Relaxed structures from a DFT study of amorphous Cu60Zr40

They can include metastable forms and reference structures, such as a clean host or a free molecule. Learned potentials proposed many of the starting structures, and made any amorphous part.

A host's cell (Cu60Zr40), relaxed in r2SCAN with forces of up to 0.14 eV/Å left:
100
Lattice="11.5035 -0.2309 0.0533 -0.2274 11.8602 0.1563 0.0515 0.1545 11.8667" pbc="T T T"
Zr 0.746 5.139 0.295
Cu 3.437 5.95 0.283
Cu 3.195 11.667 0.614
Cu 7.77 4.926 0.781
Zr 5.864 0.819 0.931
Zr 3.697 8.697 1.038
Cu 1.408 0.782 1.126
Cu 8.308 0.19 1.458
Zr 0.766 9.883 1.587
Cu 9.96 4.135 1.735
Zr 10.044 6.736 1.778
Cu 5.831 10.043 1.768
Cu 1.567 7.174 1.867
Zr 5.406 4.158 1.979
Cu 10.085 1.807 2.068
Cu 2.603 4.712 2.212
Cu 7.768 2.675 2.261
Zr 6.813 7.475 2.329
Cu 3.573 1.648 2.428
Cu 4.269 6.51 2.458
Zr 9.112 9.573 2.462
Cu 11.169 -0.092 2.746
Zr 1.042 2.681 2.922
Cu 3.95 10.943 2.918
Cu 7.945 5.117 3.197
Cu 0.268 5.327 3.16
Cu 2.274 9.1 3.565
Cu 1.838 11.797 3.591
Cu 0.045 7.937 3.69
Cu 4.646 8.54 3.789
Cu 6.534 10.517 3.885
Zr 8.742 0.678 4.098
Cu 3.673 3.597 4.168
Zr 5.475 1.114 4.281
Zr 2.376 6.45 4.324
Cu 6.823 3.325 4.418
Zr 9.87 3.618 4.518
Zr -0.17 10.319 4.704
Zr 5.688 5.829 4.843
Zr 8.967 7.246 4.778
Cu 11.46 1.031 5.212
Cu 8.644 9.932 5.198
Cu 11.308 6.07 5.516
Zr 3.493 10.408 5.632
Zr 2.722 1.359 5.819
Cu 8.019 4.945 5.772
Cu 1.472 8.504 5.89
Zr 6.299 8.761 5.942
Zr 1.154 3.765 5.958
Cu 6.89 11.484 6.114
Cu 5.009 2.957 6.195
Cu 3.791 7.765 6.151
Cu 3.649 4.946 6.313
Zr 7.721 2.241 6.817
Cu 0.924 10.902 6.94
Cu 10.359 2.399 7.069
Zr 9.631 11.517 7.26
Cu 6.257 4.596 7.354
Cu 7.472 6.706 7.42
Zr 10.852 8.293 7.444
Zr 1.538 6.126 7.514
Cu 8.426 8.979 7.488
Zr 5.184 0.557 7.598
Cu 0.854 1.335 7.742
Zr 9.858 5.209 7.674
Cu 4.602 9.487 8.042
Zr 4.725 6.516 8.199
Cu 6.894 10.666 8.383
Zr 3.375 3.304 8.519
Cu 2.674 11.454 8.496
Zr 2.147 8.825 8.743
Cu 6.101 2.923 9.05
Cu 8.928 3.072 9.068
Cu 0.057 10.944 9.246
Zr 0.286 3.678 9.288
Cu 9.162 7.286 9.35
Cu 10.386 1.066 9.455
Cu 0.088 6.665 9.629
Zr 6.733 8.327 9.566
Cu 9.119 10.214 9.573
Zr 7.471 0.732 9.932
Zr 7.393 5.205 9.943
Cu 2.458 5.731 9.963
Zr 1.833 1.03 10.267
Cu 4.636 1.448 10.336
Cu 4.763 4.898 10.402
Cu 4.094 7.856 10.406
Zr 4.695 10.679 10.539
Zr 10.752 8.639 11.024
Cu 1.826 10.304 11.015
Cu 9.852 5.386 11.062
Cu 1.718 7.797 11.314
Cu 6.231 3.248 11.519
Zr 8.998 2.714 11.677
Cu 8.254 7.344 11.709
Cu 5.844 6.673 11.845
Zr 7.618 10.004 11.797
Cu 0.199 2.654 11.89
Zr 3.232 3.148 11.895
Zr 10.295 11.662 11.947

A host's cell (Cu60Zr40), relaxed in r2SCAN with forces of up to 0.20 eV/Å left:
100
Lattice="11.7739 -0.2911 -0.0632 -0.2911 11.465 0.0243 -0.0635 0.0246 11.9266" pbc="T T T"
Cu 6.858 0.439 0.201
Zr 2.523 1.181 0.312
Cu 4.669 10.396 0.261
Cu 5.242 2.286 0.6
Zr 3.621 4.457 0.617
Cu 6.295 4.366 1.307
Cu 9.966 9.648 1.355
Cu 0.192 0.26 1.522
Zr 9.146 4.803 1.494
Zr 2.289 9.816 1.498
Cu 6.993 7.093 1.635
Zr 11.11 2.427 1.715
Zr 0.784 5.507 1.814
Zr 7.644 2.14 2.24
Cu 0.063 8.166 2.166
Cu 2.034 2.918 2.344
Cu 2.662 7.248 2.26
Cu 4.887 6.094 2.446
Zr 5.021 8.843 2.439
Zr 4.824 0.588 2.534
Zr 7.456 10.361 2.531
Cu 9.826 0.498 2.94
Cu 4.769 3.318 2.96
Zr 9.122 7.61 3.022
Cu 2.057 0.398 3.225
Cu 2.957 4.968 3.472
Cu 10.679 5.541 3.656
Zr 6.923 4.916 3.789
Zr 11.223 9.995 3.763
Cu 1.799 8.986 3.989
Cu 0.18 1.641 4.155
Cu 0.644 4.071 4.236
Cu 6.701 7.628 4.154
Cu 1.162 6.676 4.302
Zr 9.478 3.179 4.475
Cu 7.984 0.314 4.718
Zr 3.902 7.276 4.827
Cu 5.917 9.92 4.835
Zr 2.881 2.462 4.876
Zr 6.03 1.953 5.096
Cu 10.894 7.689 5.165
Zr 3.451 10.681 5.166
Cu 4.804 4.653 5.293
Cu 8.862 6.018 5.281
Cu 10.223 0.116 5.448
Zr 8.438 9.225 5.721
Cu 2.469 5.154 5.906
Zr 1.277 0.045 6.317
Cu 7.083 4.047 6.417
Zr -0.093 5.599 6.498
Cu 8.437 1.864 6.625
Zr 11.294 2.183 6.692
Zr 1.547 8.353 6.66
Zr 6.74 6.715 6.79
Cu 10.81 9.528 6.934
Cu 3.857 1.283 7.106
Cu 4.774 8.792 7.077
Cu 4.125 6.391 7.328
Cu 9.657 7.283 7.263
Cu 1.997 3.138 7.426
Zr 5.826 11.311 7.38
Zr 9.282 4.527 7.741
Cu 8.69 11.235 7.653
Zr 4.607 3.75 7.802
Cu 3.155 10.49 8.026
Cu 7.131 9.107 8.219
Cu 2.046 5.501 8.288
Cu 11.313 -0.011 8.658
Cu 6.774 5.006 8.85
Cu 0.83 9.833 8.765
Zr 7.358 2.379 8.971
Zr 1.993 1.035 9.119
Cu 9.854 1.773 9.111
Cu 5.674 7.432 9.234
Zr 2.903 7.962 9.215
Zr 11.44 6.875 9.256
Cu 8.24 7.04 9.293
Zr 0.122 3.881 9.382
Zr 9.498 9.356 9.439
Cu 5.04 9.762 9.633
Cu 7.27 11.202 9.747
Cu 4.167 5.603 9.871
Cu 2.895 3.412 10.011
Zr 4.916 0.98 10.153
Cu 8.977 4.951 10.379
Cu 5.396 3.635 10.515
Cu 2.76 10.317 10.599
Cu 1.845 5.681 10.727
Cu -0.05 1.475 11.022
Cu 9.934 2.947 11.276
Zr 6.658 5.987 11.273
Zr 0.12 10.139 11.303
Cu 11.193 5.107 11.446
Zr 7.004 9.127 11.482
Cu 7.523 3.054 11.621
Zr 9.366 0.308 11.774
Cu 1.114 3.524 11.85
Zr 9.743 7.383 11.886
Cu 1.115 7.63 11.89
Zr 4.015 7.686 11.861

A host's cell (Cu60Zr40), relaxed in r2SCAN with forces of up to 0.17 eV/Å left:
100
Lattice="11.616 0.1829 0.2851 0.1832 11.5945 0.0628 0.2836 0.0635 12.004" pbc="T T T"
Cu 8.037 0.648 0.488
Cu 2.278 4.802 0.805
Cu 11.451 9.546 0.806
Zr 4.079 9.834 0.772
Cu 2.784 0.745 0.961
Zr 6.819 3.072 1.035
Cu 5.306 0.697 1.159
Cu 3.924 2.82 1.151
Cu 3.819 7.034 1.271
Cu 6.858 10.22 1.44
Zr 10.911 5.088 1.566
Cu 6.445 5.623 1.745
Cu 1.794 8.877 2.041
Cu 8.49 6.997 2.129
Cu 9.539 10.799 2.13
Zr 0.633 11.352 2.148
Zr 10.051 2.202 2.251
Cu 1.476 6.286 2.563
Cu 8.528 4.561 2.663
Zr 1.498 2.788 2.757
Cu 5.916 7.924 2.763
Zr 4.114 4.811 2.859
Zr 10.86 8.119 2.943
Cu 3.066 10.782 3.133
Zr 7.384 0.819 3.157
Cu 5.432 10.363 3.385
Cu 6.312 3.426 3.622
Zr 4.344 1.434 3.72
Zr 3.434 7.889 3.828
Zr 8.057 9.273 3.912
Zr 6.752 5.922 4.444
Cu 10.289 10.884 4.403
Zr 11.109 5.021 4.495
Cu 8.702 3.092 4.563
Cu 2.236 5.169 4.56
Cu 9.171 6.805 4.679
Cu 1.934 0.786 4.786
Cu 0.894 7.227 4.944
Zr 1.166 9.929 4.897
Zr 10.966 1.754 5.073
Cu 4.311 3.793 5.439
Cu 8.45 0.677 5.538
Cu 3.851 10.639 5.5
Cu 6.234 11.549 5.5
Zr 5.673 8.73 5.632
Cu 1.754 3.133 5.671
Cu 10.287 8.781 5.676
Cu 4.37 6.194 5.784
Zr 6.641 2.66 6.274
Cu 8.701 4.809 6.312
Cu 3.046 8.311 6.491
Cu 8.089 10.053 6.549
Cu 10.651 6.585 6.777
Zr 3.614 1.47 6.852
Cu 0.777 1.234 7.032
Cu 6.37 5.333 7.128
Zr 2.064 5.732 7.095
Cu 9.156 2.337 7.249
Zr 7.96 7.474 7.229
Cu 0.69 8.354 7.165
Zr 10.57 11.123 7.267
Zr 11.123 4.01 7.387
Cu 7.673 0.51 7.859
Zr 2.3 10.501 7.919
Zr 5.551 10.518 8.019
Cu 10.084 8.637 8.147
Zr 4.709 7.184 8.311
Zr 4.527 3.894 8.462
Cu 5.745 1.537 8.74
Cu 9.136 5.506 8.671
Zr 1.618 3.186 8.913
Cu 2.193 7.961 9.102
Cu 8.487 10.075 9.149
Cu 0.515 0.633 9.394
Zr 7.497 3.528 9.479
Zr 11.4 6.585 9.493
Cu 6.889 6.15 9.602
Cu 6.543 8.64 9.674
Zr 9.429 0.993 9.789
Cu 2.835 5.68 9.815
Cu 10.595 3.814 10.03
Cu 3.881 9.714 10.023
Zr 3.456 0.853 10.067
Cu 8.871 7.686 10.065
Zr 11.605 9.808 10.103
Zr 6.65 11.365 10.779
Cu 4.366 7.583 10.888
Cu 5.428 2.427 11.019
Cu 3.115 3.428 11.016
Cu 0.84 4.863 11.02
Zr 5.206 5.103 11.456
Cu 1.917 10.805 11.482
Zr 8.815 5.425 11.581
Zr 0.819 2.117 11.756
Cu 9.501 2.765 11.816
Zr 1.798 7.41 11.826
Zr 9.151 9.66 11.848
Cu 10.756 0.243 12.032
Cu 10.612 7.447 12.064
Zr 6.737 7.813 12.186

A host's cell (Cu60Zr40), relaxed in r2SCAN with forces of up to 0.18 eV/Å left:
100
Lattice="11.705 0.1356 -0.2358 0.1378 11.7477 0.1667 -0.237 0.1655 11.7775" pbc="T T T"
Cu 6.429 1.773 0.149
Cu 1.865 2.284 0.485
Cu 0.71 4.441 0.846
Cu 9.399 11.448 0.822
Cu 11.56 0.899 0.855
Cu 9.21 2.16 0.872
Zr 9.872 5.29 0.913
Zr 4.419 6.635 0.892
Zr 11.56 9.91 0.854
Cu 5.15 3.935 1.015
Cu 7.006 5.997 1.021
Zr 1.234 7.014 1.208
Zr 8.048 8.909 1.195
Cu 2.299 11.508 1.396
Cu 10.309 7.685 1.899
Zr 4.127 1.443 2.029
Cu 11.235 3.153 2.127
Zr 7.145 0.208 2.215
Zr 7.575 3.67 2.305
Zr 4.94 9.996 2.272
Cu 2.206 9.311 2.549
Zr 2.675 4.319 2.689
Cu 6.078 7.667 2.674
Cu 1.445 1.587 2.867
Cu 5.501 5.391 3.204
Cu 9.595 9.998 3.18
Zr 10.045 0.924 3.311
Cu 0.111 5.568 3.319
Zr 8.451 6.547 3.469
Cu 0.667 10.947 3.476
Cu 5.398 2.969 3.613
Zr 3.188 7.201 3.746
Cu 7.13 9.543 3.9
Cu 3.055 11.251 3.943
Zr 0.068 8.277 4.097
Cu 7.558 1.925 4.247
Zr 9.93 3.944 4.421
Cu 0.847 3.405 4.526
Cu 3.319 2.125 4.623
Zr 5.373 0.148 4.747
Cu 7.077 4.377 5.036
Cu 4.611 9.327 4.992
Cu 8.441 11.41 5.221
Cu 10.448 6.329 5.319
Cu 10.987 10.683 5.303
Zr 1.195 0.874 5.44
Zr 6.106 7.229 5.401
Zr 4.261 4.593 5.556
Zr 9.068 8.614 5.767
Zr 1.288 5.976 5.942
Cu 10.495 1.212 6.048
Cu 5.719 2.435 5.967
Zr 2.164 9.415 6.044
Cu 6.758 9.946 6.371
Cu 3.674 7.162 6.532
Cu 2.124 3.314 6.557
Zr 8.329 2.334 6.717
Cu 11.502 8.894 6.939
Zr 8.493 5.577 7.095
Cu 6.531 0.468 7.334
Zr 11.261 3.842 7.322
Cu 4.523 10.391 7.259
Zr 3.732 1.257 7.607
Cu 11.032 6.662 7.662
Cu 7.182 7.925 7.707
Cu 5.662 6.033 7.832
Zr 9.5 10.877 7.846
Cu 0.416 11.162 7.832
Cu 1.131 1.604 7.997
Cu 1.78 7.513 8.221
Zr 5.963 3.45 8.401
Cu 10.515 1.488 8.508
Zr 3.114 5.005 8.519
Cu 9.402 8.192 8.716
Cu 2.315 9.996 8.657
Cu 8.906 3.526 8.913
Zr 4.393 8.131 8.94
Zr 6.781 10.082 9.116
Cu 5.673 0.943 9.642
Cu 9.511 5.709 9.692
Cu 4.215 10.878 9.688
Cu 1.407 3.16 9.766
Zr 0.108 8.931 9.926
Zr 8.238 1.082 10.044
Zr 0.373 5.697 10.138
Zr 1.438 0.33 10.302
Zr 7.303 7.178 10.28
Cu 4.954 5.439 10.439
Cu 2.61 6.984 10.538
Cu 10.753 11.593 10.486
Zr 3.928 2.61 10.619
Cu 8.973 9.958 10.634
Zr 10.783 3.003 10.778
Zr 7.334 4.12 10.993
Cu 9.976 7.755 11.205
Cu 5.421 9.101 11.412
Cu 2.633 4.741 11.543
Zr 2.674 9.457 11.613
Cu 6.72 11.187 11.663
Cu 4.385 11.775 11.849
